Relaxed structures: Cmmm Nb5B6(010) on Fm-3m Rh2P(110)

6 cells of Nb5B6(010) on 3 of Rh2P(110), with [001] along [1-1-2]; the film is strained by +2.1% and +0.7% in the plane and −0.5% along its normal. The learned potential PET-MAD placed the film on the substrate, for up to three pairs of terminations. DFT then relaxed up to 6 Å on each side of the interface, with the rest of the substrate held and the rest of the film rigid, and the same atoms of each slab alone.

The interface (72 B, 60 Nb, 18 P and 36 Rh atoms), relaxed in r2SCAN+rVV10:
186
Lattice="3.8877 5.498 0 -7.7754 5.498 0 0 0 46.08" pbc="T T F"
Rh 0 1.377 6.738
Rh -3.887 4.121 6.738
Rh 0 4.121 6.738
Rh -3.888 6.875 6.738
Rh 0 6.875 6.738
Rh -3.887 9.619 6.738
P -1.942 2.751 6.764
P 1.946 2.751 6.764
P -1.942 8.249 6.764
P 0 0.001 8.605
Rh -5.832 4.13 8.65
Rh -1.945 4.13 8.65
Rh 1.943 4.13 8.65
P -3.888 5.499 8.605
P 0 5.499 8.605
Rh -5.831 6.867 8.649
Rh -1.944 6.867 8.649
Rh 1.944 6.867 8.649
Rh 0 1.372 10.561
P -1.944 2.75 10.568
P 1.944 2.75 10.568
Rh -3.887 4.125 10.561
Rh 0 4.125 10.561
Rh -3.888 6.87 10.561
Rh 0 6.87 10.561
P -1.944 8.248 10.568
Rh -3.887 9.623 10.561
Rh -1.931 1.369 12.504
Rh -1.943 4.12 12.514
Rh 1.941 4.122 12.504
P -3.895 5.497 12.478
P 0.007 5.492 12.49
P 3.875 5.489 12.513
Rh -5.849 6.872 12.503
Rh -1.916 6.875 12.513
Rh -1.98 9.618 12.506
P -1.914 2.736 14.437
P 1.926 2.733 14.433
Rh -3.961 4.099 14.409
Rh -3.878 6.89 14.397
Rh 0.06 6.916 14.447
Rh -0.013 1.379 14.482
Rh 0.034 4.112 14.473
P -1.986 8.26 14.467
Rh -3.966 9.605 14.514
P -3.936 5.458 16.191
P 0.056 5.595 16.235
Rh -2.028 4.109 16.303
P -7.729 5.473 16.368
Rh -5.802 6.803 16.357
Rh -1.96 6.761 16.352
Rh -2.056 9.524 16.51
Rh -1.827 1.303 16.608
Rh 0.524 3.569 17.181
Nb -4.796 9.687 18.503
Nb -1.732 3.157 18.646
Nb -4.187 5.036 18.604
Nb -2.292 7.824 18.604
Nb 0.845 1.302 18.65
Nb 0.183 5.999 18.677
B 0.588 3.643 19.394
B -4.579 7.341 19.425
B -2.014 5.485 19.507
B 2.503 6.376 19.469
B -0.081 8.25 19.495
B -2.632 10.075 19.491
B 1.888 2.732 20.347
B -0.734 4.555 20.413
B 3.809 5.466 20.427
B -3.302 6.422 20.402
B 1.213 7.314 20.435
B -1.357 9.165 20.414
Nb 1.554 5.008 21.144
Nb -0.395 2.266 21.173
Nb -2.992 4.111 21.189
Nb -5.569 5.949 21.16
Nb -1.05 6.87 21.192
Nb -3.63 8.703 21.161
Nb 1.87 2.732 23
Nb -0.713 4.558 23.004
Nb 3.815 5.478 23.01
Nb -3.313 6.403 23.011
Nb 1.224 7.307 23.008
Nb -1.371 9.152 23.014
B -0.395 2.273 23.717
B -2.987 4.106 23.717
B 1.549 5.022 23.717
B -5.579 5.938 23.717
B -1.043 6.855 23.717
B -3.635 8.687 23.717
B 0.901 1.358 24.68
B -1.691 3.19 24.68
B 2.845 4.107 24.68
B -4.283 5.023 24.68
B 0.253 5.939 24.68
B -2.339 7.772 24.68
Nb 0.577 3.649 25.577
Nb -2.015 5.481 25.577
Nb 2.521 6.398 25.577
Nb -4.606 7.314 25.577
Nb -0.071 8.23 25.577
Nb -2.663 10.063 25.577
B 0.9 1.358 26.475
B -1.692 3.19 26.475
B 2.844 4.107 26.475
B -4.284 5.023 26.475
B 0.252 5.939 26.475
B -2.34 7.772 26.475
B -0.396 2.274 27.437
B -2.988 4.107 27.437
B 1.548 5.023 27.437
B -5.58 5.939 27.437
B -1.044 6.856 27.437
B -3.636 8.688 27.437
Nb 1.871 2.732 28.159
Nb -0.72 4.565 28.159
Nb 3.815 5.481 28.159
Nb -3.312 6.398 28.159
Nb 1.224 7.314 28.159
Nb -1.368 9.147 28.159
Nb -0.397 2.274 29.981
Nb -2.988 4.107 29.981
Nb 1.547 5.023 29.981
Nb -5.58 5.939 29.981
Nb -1.045 6.856 29.981
Nb -3.636 8.688 29.981
B 1.872 2.732 30.715
B -0.72 4.564 30.715
B 3.816 5.481 30.715
B -3.312 6.397 30.715
B 1.224 7.313 30.715
B -1.368 9.146 30.715
B 0.576 3.649 31.76
B -2.016 5.481 31.76
B 2.52 6.398 31.76
B -4.607 7.314 31.76
B -0.072 8.23 31.76
B -2.664 10.063 31.76
Nb 0.9 1.357 32.493
Nb -1.691 3.19 32.493
Nb 2.844 4.106 32.493
Nb -4.283 5.023 32.493
Nb 0.253 5.939 32.493
Nb -2.339 7.772 32.493
Nb 0.576 3.649 34.315
Nb -2.016 5.481 34.315
Nb 2.519 6.398 34.315
Nb -4.608 7.314 34.315
Nb -0.072 8.23 34.315
Nb -2.664 10.063 34.315
B 0.899 1.358 35.032
B -1.692 3.191 35.032
B 2.843 4.107 35.032
B -4.284 5.023 35.032
B 0.251 5.939 35.032
B -2.34 7.772 35.032
B -0.399 2.274 35.986
B -2.99 4.107 35.986
B 1.545 5.023 35.986
B -5.582 5.939 35.986
B -1.047 6.856 35.986
B -3.638 8.688 35.986
Nb 1.871 2.733 36.889
Nb -0.721 4.566 36.889
Nb 3.815 5.482 36.889
Nb -3.312 6.398 36.889
Nb 1.223 7.315 36.889
Nb -1.368 9.147 36.889
B -0.398 2.273 37.775
B -2.99 4.105 37.775
B 1.546 5.022 37.775
B -5.582 5.938 37.775
B -1.046 6.854 37.775
B -3.638 8.687 37.775
B 0.898 1.356 38.712
B -1.694 3.189 38.712
B 2.842 4.105 38.712
B -4.286 5.021 38.712
B 0.25 5.938 38.712
B -2.342 7.771 38.712
Nb 0.575 3.648 39.397
Nb -2.016 5.481 39.397
Nb 2.519 6.397 39.397
Nb -4.608 7.314 39.397
Nb -0.073 8.23 39.397
Nb -2.664 10.062 39.397

The strained slab of Cmmm Nb5B6(010) alone (72 B and 60 Nb atoms), relaxed in r2SCAN+rVV10:
132
Lattice="3.8877 5.498 0 -7.7754 5.498 0 0 0 34.56" pbc="T T F"
Nb 0.873 1.345 6.94
Nb -1.718 3.177 6.94
Nb 2.817 4.094 6.94
Nb -4.31 5.01 6.94
Nb 0.226 5.926 6.94
Nb -2.366 7.759 6.94
B 0.549 3.635 7.613
B -2.042 5.468 7.613
B 2.493 6.384 7.613
B -4.634 7.301 7.613
B -0.098 8.217 7.613
B -2.69 10.05 7.613
B 1.846 2.719 8.613
B -0.746 4.552 8.613
B 3.789 5.468 8.613
B -3.338 6.384 8.613
B 1.198 7.301 8.613
B -1.394 9.133 8.613
Nb -0.422 2.261 9.36
Nb -3.014 4.093 9.36
Nb 1.522 5.01 9.36
Nb -5.606 5.926 9.36
Nb -1.07 6.843 9.36
Nb -3.662 8.675 9.36
Nb 1.845 2.719 11.222
Nb -0.746 4.552 11.222
Nb 3.789 5.468 11.222
Nb -3.338 6.384 11.222
Nb 1.198 7.301 11.222
Nb -1.394 9.133 11.222
B -0.422 2.26 11.926
B -3.014 4.093 11.926
B 1.521 5.009 11.926
B -5.606 5.926 11.926
B -1.07 6.842 11.926
B -3.662 8.675 11.926
B 0.874 1.345 12.889
B -1.718 3.178 12.889
B 2.817 4.094 12.889
B -4.31 5.01 12.889
B 0.226 5.927 12.889
B -2.366 7.759 12.889
Nb 0.55 3.636 13.785
Nb -2.042 5.469 13.785
Nb 2.494 6.385 13.785
Nb -4.634 7.302 13.785
Nb -0.098 8.218 13.785
Nb -2.69 10.051 13.785
B 0.873 1.345 14.683
B -1.719 3.178 14.683
B 2.817 4.094 14.683
B -4.311 5.01 14.683
B 0.225 5.927 14.683
B -2.367 7.759 14.683
B -0.423 2.261 15.646
B -3.015 4.094 15.646
B 1.52 5.01 15.646
B -5.607 5.927 15.646
B -1.071 6.843 15.646
B -3.663 8.676 15.646
Nb 1.844 2.72 16.368
Nb -0.748 4.553 16.368
Nb 3.788 5.469 16.368
Nb -3.339 6.385 16.368
Nb 1.196 7.302 16.368
Nb -1.395 9.134 16.368
Nb -0.424 2.262 18.189
Nb -3.015 4.094 18.189
Nb 1.52 5.011 18.189
Nb -5.607 5.927 18.189
Nb -1.072 6.843 18.189
Nb -3.663 8.676 18.189
B 1.845 2.719 18.924
B -0.747 4.552 18.924
B 3.789 5.468 18.924
B -3.339 6.384 18.924
B 1.197 7.301 18.924
B -1.395 9.133 18.924
B 0.549 3.636 19.969
B -2.043 5.469 19.969
B 2.493 6.385 19.969
B -4.635 7.301 19.969
B -0.099 8.218 19.969
B -2.691 10.05 19.969
Nb 0.873 1.345 20.701
Nb -1.719 3.178 20.701
Nb 2.817 4.094 20.701
Nb -4.31 5.01 20.701
Nb 0.225 5.927 20.701
Nb -2.367 7.759 20.701
Nb 0.548 3.636 22.523
Nb -2.043 5.469 22.523
Nb 2.492 6.385 22.523
Nb -4.635 7.301 22.523
Nb -0.099 8.218 22.523
Nb -2.691 10.05 22.523
B 0.872 1.345 23.241
B -1.72 3.178 23.241
B 2.816 4.094 23.241
B -4.311 5.011 23.241
B 0.224 5.927 23.241
B -2.368 7.76 23.241
B -0.426 2.261 24.194
B -3.018 4.094 24.194
B 1.518 5.01 24.194
B -5.609 5.927 24.194
B -1.074 6.843 24.194
B -3.666 8.676 24.194
Nb 1.844 2.721 25.097
Nb -0.748 4.553 25.097
Nb 3.788 5.47 25.097
Nb -3.34 6.386 25.097
Nb 1.196 7.302 25.097
Nb -1.396 9.135 25.097
B -0.426 2.26 25.983
B -3.017 4.093 25.983
B 1.518 5.009 25.983
B -5.609 5.926 25.983
B -1.074 6.842 25.983
B -3.665 8.675 25.983
B 0.871 1.344 26.92
B -1.721 3.176 26.92
B 2.815 4.093 26.92
B -4.313 5.009 26.92
B 0.223 5.925 26.92
B -2.369 7.758 26.92
Nb 0.548 3.636 27.605
Nb -2.044 5.468 27.605
Nb 2.492 6.385 27.605
Nb -4.635 7.301 27.605
Nb -0.1 8.217 27.605
Nb -2.692 10.05 27.605

The interface (72 B, 60 Nb, 18 P and 36 Rh atoms), relaxed in r2SCAN+rVV10:
186
Lattice="3.8877 5.498 0 -7.7754 5.498 0 0 0 46.08" pbc="T T F"
Rh 0 1.377 6.751
P -1.942 2.751 6.777
P 1.946 2.751 6.777
Rh -3.887 4.121 6.751
Rh 0 4.121 6.751
Rh -3.888 6.875 6.751
Rh 0 6.875 6.751
P -1.942 8.249 6.777
Rh -3.887 9.619 6.751
P 0 0.001 8.619
P -3.888 5.499 8.619
P 0 5.499 8.619
Rh -5.832 4.13 8.663
Rh -1.945 4.13 8.663
Rh 1.943 4.13 8.663
Rh -5.831 6.867 8.663
Rh -1.944 6.867 8.663
Rh 1.944 6.867 8.663
Rh 0 1.372 10.574
P -1.944 2.75 10.582
P 1.944 2.75 10.582
Rh -3.887 4.125 10.574
Rh 0 4.125 10.574
Rh -3.888 6.87 10.574
Rh 0 6.87 10.574
P -1.944 8.248 10.582
Rh -3.887 9.623 10.574
Rh -1.942 4.114 12.524
Rh 1.942 4.116 12.519
P -3.894 5.494 12.488
P 0.007 5.487 12.505
P 3.873 5.485 12.528
Rh -5.852 6.867 12.514
Rh -1.914 6.871 12.523
Rh 1.954 6.862 12.52
Rh -1.98 9.614 12.518
P 1.926 2.723 14.446
Rh -3.954 4.085 14.412
Rh -3.88 6.878 14.404
Rh -0.014 1.369 14.497
P -1.914 2.724 14.452
Rh 0.032 4.104 14.483
Rh 0.054 6.905 14.466
P -1.987 8.249 14.474
Rh -3.965 9.597 14.528
P -3.942 5.44 16.194
Rh -2.025 4.097 16.316
P 0.022 5.581 16.255
P -7.724 5.464 16.39
Rh -5.8 6.795 16.369
Rh -1.978 6.759 16.366
Rh -2.051 9.514 16.505
Rh 2.055 6.779 16.626
Rh 0.563 3.573 17.192
Nb -4.806 9.687 18.533
Nb -4.213 5.062 18.621
Nb -2.286 7.83 18.628
Nb 0.843 1.299 18.669
Nb -1.731 3.162 18.668
Nb 0.181 6.021 18.684
B 0.586 3.652 19.385
B -4.577 7.356 19.42
B -2.018 5.5 19.487
B 2.49 6.389 19.467
B -0.084 8.264 19.475
B -2.628 10.082 19.473
B 1.882 2.743 20.28
B -0.723 4.565 20.328
B -3.302 6.434 20.327
B -1.353 9.183 20.342
B 3.802 5.47 20.35
B 1.206 7.314 20.363
Nb 1.549 5.005 21.235
Nb -5.563 5.965 21.244
Nb -3.641 8.706 21.246
Nb -0.396 2.282 21.258
Nb -2.988 4.122 21.261
Nb -1.045 6.871 21.269
B 1.875 2.745 22.135
B -0.713 4.573 22.149
B 3.81 5.491 22.158
B -3.314 6.416 22.154
B 1.225 7.317 22.162
B -1.368 9.166 22.163
B 0.58 3.655 23.097
B -2.015 5.492 23.108
B 2.517 6.401 23.102
B -4.608 7.329 23.097
B -0.071 8.243 23.119
B -2.663 10.077 23.108
Nb 0.901 1.369 23.834
Nb -1.691 3.201 23.834
Nb 2.845 4.118 23.834
Nb -4.283 5.034 23.834
Nb 0.253 5.95 23.834
Nb -2.339 7.783 23.834
Nb 0.577 3.659 25.656
Nb -2.015 5.492 25.656
Nb 2.52 6.408 25.656
Nb -4.607 7.325 25.656
Nb -0.071 8.241 25.656
Nb -2.663 10.074 25.656
B 0.901 1.368 26.39
B -1.69 3.2 26.39
B 2.845 4.117 26.39
B -4.282 5.033 26.39
B 0.254 5.949 26.39
B -2.338 7.782 26.39
B -0.395 2.285 27.436
B -2.986 4.117 27.436
B 1.549 5.034 27.436
B -5.578 5.95 27.436
B -1.043 6.867 27.436
B -3.634 8.699 27.436
Nb 1.874 2.743 28.168
Nb -0.718 4.575 28.168
Nb 3.817 5.492 28.168
Nb -3.31 6.408 28.168
Nb 1.226 7.324 28.168
Nb -1.366 9.157 28.168
Nb -0.395 2.285 29.99
Nb -2.987 4.117 29.99
Nb 1.549 5.034 29.99
Nb -5.579 5.95 29.99
Nb -1.043 6.867 29.99
Nb -3.635 8.699 29.99
B 1.874 2.742 30.713
B -0.718 4.574 30.713
B 3.818 5.491 30.713
B -3.31 6.407 30.713
B 1.226 7.324 30.713
B -1.366 9.156 30.713
B 0.578 3.659 31.675
B -2.014 5.492 31.675
B 2.522 6.408 31.675
B -4.605 7.324 31.675
B -0.07 8.241 31.675
B -2.662 10.073 31.675
Nb 0.902 1.369 32.572
Nb -1.69 3.201 32.572
Nb 2.846 4.118 32.572
Nb -4.281 5.034 32.572
Nb 0.254 5.95 32.572
Nb -2.337 7.783 32.572
B 0.577 3.659 33.47
B -2.015 5.492 33.47
B 2.521 6.408 33.47
B -4.606 7.325 33.47
B -0.071 8.241 33.47
B -2.663 10.073 33.47
B 1.873 2.743 34.432
B -0.719 4.575 34.432
B 3.817 5.492 34.432
B -3.311 6.408 34.432
B 1.225 7.324 34.432
B -1.367 9.157 34.432
Nb -0.395 2.286 35.141
Nb -2.986 4.119 35.141
Nb 1.549 5.035 35.141
Nb -5.578 5.952 35.141
Nb -1.042 6.868 35.141
Nb -3.634 8.7 35.141
Nb 1.875 2.742 36.97
Nb -0.717 4.575 36.97
Nb 3.819 5.491 36.97
Nb -3.309 6.407 36.97
Nb 1.227 7.324 36.97
Nb -1.365 9.156 36.97
B -0.395 2.284 37.708
B -2.987 4.117 37.708
B 1.549 5.033 37.708
B -5.578 5.949 37.708
B -1.043 6.866 37.708
B -3.635 8.698 37.708
B 0.901 1.367 38.694
B -1.691 3.2 38.694
B 2.845 4.116 38.694
B -4.283 5.033 38.694
B 0.253 5.949 38.694
B -2.339 7.782 38.694
Nb 0.578 3.66 39.404
Nb -2.014 5.493 39.404
Nb 2.522 6.409 39.404
Nb -4.606 7.325 39.404
Nb -0.07 8.242 39.404
Nb -2.662 10.074 39.404

The strained slab of Cmmm Nb5B6(010) alone (72 B and 60 Nb atoms), relaxed in r2SCAN+rVV10:
132
Lattice="3.8877 5.498 0 -7.7754 5.498 0 0 0 34.56" pbc="T T F"
Nb 0.873 1.342 6.945
Nb -1.719 3.175 6.945
Nb 2.817 4.091 6.945
Nb -4.311 5.008 6.945
Nb 0.225 5.924 6.945
Nb -2.367 7.757 6.945
B 0.549 3.633 7.6
B -2.043 5.466 7.6
B 2.493 6.382 7.6
B -4.635 7.298 7.6
B -0.099 8.215 7.6
B -2.691 10.047 7.6
B 1.845 2.717 8.514
B -0.747 4.55 8.514
B 3.789 5.466 8.514
B -3.339 6.382 8.514
B 1.197 7.298 8.514
B -1.395 9.131 8.514
Nb -0.423 2.259 9.458
Nb -3.015 4.091 9.458
Nb 1.521 5.008 9.458
Nb -5.607 5.924 9.458
Nb -1.071 6.84 9.458
Nb -3.663 8.673 9.458
B 1.845 2.717 10.358
B -0.747 4.55 10.358
B 3.788 5.466 10.358
B -3.339 6.382 10.358
B 1.197 7.298 10.358
B -1.395 9.131 10.358
B 0.549 3.633 11.307
B -2.043 5.466 11.307
B 2.493 6.382 11.307
B -4.635 7.298 11.307
B -0.099 8.215 11.307
B -2.691 10.047 11.307
Nb 0.873 1.342 12.036
Nb -1.719 3.175 12.036
Nb 2.817 4.091 12.036
Nb -4.311 5.008 12.036
Nb 0.225 5.924 12.036
Nb -2.367 7.757 12.036
Nb 0.549 3.633 13.858
Nb -2.043 5.466 13.858
Nb 2.492 6.382 13.858
Nb -4.635 7.298 13.858
Nb -0.099 8.215 13.858
Nb -2.691 10.047 13.858
B 0.873 1.341 14.593
B -1.718 3.174 14.593
B 2.817 4.09 14.593
B -4.31 5.007 14.593
B 0.225 5.923 14.593
B -2.366 7.756 14.593
B -0.423 2.258 15.638
B -3.014 4.091 15.638
B 1.521 5.007 15.638
B -5.606 5.924 15.638
B -1.071 6.84 15.638
B -3.662 8.673 15.638
Nb 1.846 2.716 16.37
Nb -0.746 4.549 16.37
Nb 3.789 5.465 16.37
Nb -3.338 6.382 16.37
Nb 1.198 7.298 16.37
Nb -1.394 9.131 16.37
Nb -0.423 2.258 18.192
Nb -3.015 4.091 18.192
Nb 1.521 5.007 18.192
Nb -5.606 5.924 18.192
Nb -1.071 6.84 18.192
Nb -3.663 8.673 18.192
B 1.846 2.715 18.915
B -0.746 4.548 18.915
B 3.79 5.464 18.915
B -3.338 6.381 18.915
B 1.198 7.297 18.915
B -1.394 9.13 18.915
B 0.55 3.633 19.878
B -2.042 5.465 19.878
B 2.494 6.382 19.878
B -4.633 7.298 19.878
B -0.098 8.214 19.878
B -2.69 10.047 19.878
Nb 0.874 1.342 20.774
Nb -1.718 3.175 20.774
Nb 2.818 4.091 20.774
Nb -4.309 5.008 20.774
Nb 0.226 5.924 20.774
Nb -2.365 7.757 20.774
B 0.549 3.633 21.672
B -2.043 5.465 21.672
B 2.493 6.382 21.672
B -4.634 7.298 21.672
B -0.099 8.214 21.672
B -2.691 10.047 21.672
B 1.845 2.716 22.634
B -0.747 4.549 22.634
B 3.789 5.465 22.634
B -3.339 6.382 22.634
B 1.197 7.298 22.634
B -1.395 9.131 22.634
Nb -0.423 2.26 23.343
Nb -3.014 4.092 23.343
Nb 1.521 5.009 23.343
Nb -5.606 5.925 23.343
Nb -1.07 6.841 23.343
Nb -3.662 8.674 23.343
Nb 1.847 2.716 25.172
Nb -0.745 4.548 25.172
Nb 3.791 5.465 25.172
Nb -3.337 6.381 25.172
Nb 1.199 7.298 25.172
Nb -1.393 9.13 25.172
B -0.423 2.258 25.91
B -3.015 4.09 25.91
B 1.521 5.007 25.91
B -5.606 5.923 25.91
B -1.071 6.839 25.91
B -3.663 8.672 25.91
B 0.873 1.341 26.896
B -1.719 3.174 26.896
B 2.817 4.09 26.896
B -4.311 5.006 26.896
B 0.225 5.923 26.896
B -2.367 7.755 26.896
Nb 0.55 3.634 27.606
Nb -2.042 5.466 27.606
Nb 2.494 6.383 27.606
Nb -4.633 7.299 27.606
Nb -0.098 8.215 27.606
Nb -2.69 10.048 27.606
